Relaxed surfaces of Al2AsMo2O12 (C2/c)

Miller indices refer to the conventional cell with roughly a = 15.4 Å, b = 8.9 Å, c = 9.3 Å, beta = 123.6°. A slab's termination, or an adsorbate's site, needn't be the most stable one. Unless it was free, the lattice is the bulk crystal's, which may come from another functional.

A (100) slab with H added as an adsorbate (8 Al, 4 As, 1 H, 8 Mo and 48 O atoms, net moment 3 μB), relaxed in r2SCAN+U with the first 20 atoms held:
69
Lattice="8.8591 0 0 0 9.1772 0 0 0 27.7604" pbc="T T F"
O 7.519 1.208 6.05
O 1.324 5.801 6.051
Mo 8.03 1.791 7.542
Mo 0.822 6.378 7.549
O 0.939 1.508 7.738
O 7.603 3.559 7.708
O 1.245 8.145 7.718
O 7.914 6.098 7.753
O 3.429 1.735 8.193
O 5.19 3.801 8.221
O 5.422 6.324 8.203
O 3.657 8.385 8.229
Al 2.222 0.381 8.361
Al 6.627 4.969 8.363
O 7.17 0.917 8.82
O 1.691 5.496 8.817
As 4.241 2.793 9.219
As 4.61 7.382 9.231
O 1.863 0.282 10.122
O 6.982 4.859 10.124
O 3.241 3.769 10.112
O 5.669 8.331 10.075
O 5.153 1.898 10.281
O 3.678 6.524 10.306
Al 6.552 0.706 10.571
Al 2.288 5.304 10.566
O 0.782 4.237 11.038
O 1.176 6.829 11.085
O 8.076 8.886 11.118
O 7.598 2.251 11.164
Mo 7.933 3.963 11.345
Mo 0.929 8.546 11.338
O 5.815 0.475 12.298
O 2.901 5.15 12.335
O 1.528 9.011 12.919
O 7.47 4.498 12.951
Mo 5.375 1.001 13.905
Mo 3.498 5.604 13.918
O 5.745 2.705 14.058
O 5.203 5.244 14.082
O 3.284 7.325 14.189
O 3.674 0.721 14.277
Al 6.713 4.279 14.684
Al 2.136 8.828 14.7
O 0.769 7.515 14.857
O 8.187 3.19 15.048
O 6.421 0.114 15.058
O 1.123 1.148 15.144
O 2.587 4.664 15.137
O 7.433 5.904 15.27
As 8.734 6.642 15.936
As 0.139 2.125 16.045
O 5.944 3.996 16.365
O 2.668 8.614 16.481
Al 6.608 0.09 16.835
Al 2.211 4.624 16.896
O 1.056 3.176 17.034
O 0.754 5.712 17.016
O 8.07 7.908 17.047
O 8.006 1.246 17.084
O 5.476 7.97 17.339
H 8.831 8.454 17.311
O 5.419 1.351 17.399
O 3.299 5.989 17.451
Mo 3.706 7.733 17.636
Mo 5.153 3.114 17.677
O 3.369 3.481 17.677
O 5.832 3.583 19.143
O 3.299 8.242 19.188

A (100) slab with H added as an adsorbate (8 Al, 4 As, 1 H, 8 Mo and 48 O atoms, net moment 3 μB), relaxed in r2SCAN+U with the first 20 atoms held:
69
Lattice="8.8591 0 0 0 9.1772 0 0 0 27.7604" pbc="T T F"
O 7.519 1.208 6.05
O 1.324 5.801 6.051
Mo 8.03 1.791 7.542
Mo 0.822 6.378 7.549
O 0.939 1.508 7.738
O 7.603 3.559 7.708
O 1.245 8.145 7.718
O 7.914 6.098 7.753
O 3.429 1.735 8.193
O 5.19 3.801 8.221
O 5.422 6.324 8.203
O 3.657 8.385 8.229
Al 2.222 0.381 8.361
Al 6.627 4.969 8.363
O 7.17 0.917 8.82
O 1.691 5.496 8.817
As 4.241 2.793 9.219
As 4.61 7.382 9.231
O 1.863 0.282 10.122
O 6.982 4.859 10.124
O 3.208 3.753 10.086
O 5.629 8.352 10.105
O 5.159 1.916 10.293
O 3.69 6.506 10.299
Al 6.555 0.711 10.578
Al 2.302 5.302 10.571
O 7.641 2.245 11.128
O 0.784 4.272 11.078
O 1.23 6.834 11.143
O 8.062 8.844 11.064
Mo 7.933 3.961 11.337
Mo 0.917 8.551 11.335
O 3.002 5.068 12.315
O 5.894 0.548 12.35
O 7.394 4.484 12.924
O 1.432 9.089 12.918
Mo 5.31 1.073 13.919
Mo 3.484 5.576 13.918
O 5.522 2.808 14.091
O 3.054 7.262 14.116
O 3.614 0.68 14.171
O 5.212 5.379 14.205
Al 6.721 4.291 14.657
Al 2.069 8.867 14.69
O 7.99 2.959 14.925
O 0.554 7.807 14.931
O 2.552 4.596 15.096
O 6.237 0.237 15.194
O 1.253 1.252 15.252
O 7.664 5.765 15.251
As 0.122 2.201 16.027
As 8.68 6.796 16.052
O 5.987 4.065 16.414
O 2.754 8.522 16.404
Al 2.11 4.67 16.835
Al 6.644 0.074 16.932
O 0.891 3.323 17.01
O 0.935 6.019 17.031
O 8.082 1.201 17.071
O 7.812 7.854 17.056
O 3.495 5.788 17.371
O 3.259 3.294 17.624
Mo 3.638 7.597 17.634
O 5.353 8.144 17.566
O 5.643 1.531 17.658
H 2.749 2.47 17.652
Mo 5.217 3.243 17.744
O 3.013 8.007 19.143
O 5.767 3.888 19.19

A (100) slab with H added as an adsorbate (8 Al, 4 As, 1 H, 8 Mo and 48 O atoms, net moment 3 μB), relaxed in r2SCAN+U with the first 20 atoms held:
69
Lattice="8.8591 0 0 0 9.1772 0 0 0 27.7604" pbc="T T F"
O 7.519 1.208 6.05
O 1.324 5.801 6.051
Mo 8.03 1.791 7.542
Mo 0.822 6.378 7.549
O 0.939 1.508 7.738
O 7.603 3.559 7.708
O 1.245 8.145 7.718
O 7.914 6.098 7.753
O 3.429 1.735 8.193
O 5.19 3.801 8.221
O 5.422 6.324 8.203
O 3.657 8.385 8.229
Al 2.222 0.381 8.361
Al 6.627 4.969 8.363
O 7.17 0.917 8.82
O 1.691 5.496 8.817
As 4.241 2.793 9.219
As 4.61 7.382 9.231
O 1.863 0.282 10.122
O 6.982 4.859 10.124
O 3.232 3.761 10.115
O 5.641 8.344 10.102
O 5.165 1.91 10.281
O 3.68 6.516 10.3
Al 6.558 0.708 10.571
Al 2.295 5.302 10.576
O 7.657 2.233 11.086
O 0.787 4.265 11.099
O 1.182 6.822 11.069
O 8.065 8.86 11.111
Mo 7.931 3.945 11.332
Mo 0.923 8.535 11.324
O 5.87 0.575 12.327
O 2.951 5.181 12.355
O 7.365 4.379 12.932
O 1.531 8.977 12.904
Mo 5.37 1.025 13.943
Mo 3.497 5.587 13.97
O 5.512 2.762 14.168
O 5.231 5.363 14.176
O 3.716 0.554 14.285
O 3.094 7.249 14.363
Al 6.683 4.244 14.698
Al 2.064 8.871 14.705
O 1.345 1.385 14.973
O 7.941 2.897 15.005
O 0.552 7.815 14.965
O 6.446 0.164 15.086
O 2.625 4.549 15.132
O 7.746 5.708 15.12
As 0.28 2.225 15.9
As 8.606 6.81 16.009
O 6.062 4.138 16.45
O 2.415 8.723 16.567
Al 6.607 9.13 16.849
Al 2.229 4.526 16.886
O 0.801 5.797 16.935
O 8.356 1.007 16.978
O 0.956 3.26 17.021
O 7.725 7.72 17.113
H 0.196 0.392 17.261
O 5.173 8.096 17.266
O 5.8 1.431 17.495
O 3.078 6.011 17.52
O 3.504 3.431 17.565
Mo 5.286 3.165 17.71
Mo 3.463 7.798 17.674
O 5.808 3.722 19.21
O 3.141 8.319 19.24

A (100) slab (8 Al, 4 As, 8 Mo and 48 O atoms, net moment 4 μB), relaxed in r2SCAN+U with the first 20 atoms held:
68
Lattice="8.8591 0 0 0 9.1772 0 0 0 27.7604" pbc="T T F"
O 7.519 1.208 6.05
O 1.324 5.801 6.051
Mo 8.03 1.791 7.542
Mo 0.822 6.378 7.549
O 0.939 1.508 7.738
O 7.603 3.559 7.708
O 1.245 8.145 7.718
O 7.914 6.098 7.753
O 3.429 1.735 8.193
O 5.19 3.801 8.221
O 5.422 6.324 8.203
O 3.657 8.385 8.229
Al 2.222 0.381 8.361
Al 6.627 4.969 8.363
O 7.17 0.917 8.82
O 1.691 5.496 8.817
As 4.241 2.793 9.219
As 4.61 7.382 9.231
O 1.863 0.282 10.122
O 6.982 4.859 10.124
O 3.221 3.758 10.1
O 5.638 8.347 10.1
O 5.162 1.914 10.287
O 3.686 6.511 10.3
Al 6.555 0.709 10.572
Al 2.299 5.302 10.573
O 7.645 2.238 11.117
O 0.786 4.266 11.078
O 1.211 6.832 11.114
O 8.064 8.85 11.079
Mo 7.933 3.953 11.333
Mo 0.919 8.547 11.333
O 5.879 0.544 12.331
O 2.969 5.122 12.334
O 7.391 4.447 12.925
O 1.459 9.045 12.924
Mo 5.344 1.031 13.927
Mo 3.502 5.617 13.928
O 5.633 2.745 14.15
O 3.213 7.332 14.148
O 3.633 0.722 14.19
O 5.214 5.31 14.19
Al 6.727 4.276 14.686
Al 2.122 8.861 14.686
O 8.118 3.069 14.963
O 0.739 7.648 14.953
O 6.297 0.118 15.129
O 2.551 4.704 15.132
O 1.193 1.221 15.162
O 7.647 5.815 15.157
As 0.178 2.197 16.037
As 8.67 6.784 16.025
O 6.126 4.07 16.444
O 2.722 8.664 16.446
Al 6.651 0.007 16.89
Al 2.195 4.596 16.893
O 8.086 1.185 17.032
O 0.764 5.777 17.027
O 0.99 3.247 17.068
O 7.862 7.838 17.056
O 5.681 1.423 17.54
O 3.49 3.476 17.506
O 3.161 6.016 17.54
O 5.359 8.058 17.499
Mo 5.256 3.192 17.712
Mo 3.593 7.784 17.711
O 5.758 3.77 19.208
O 3.099 8.365 19.21
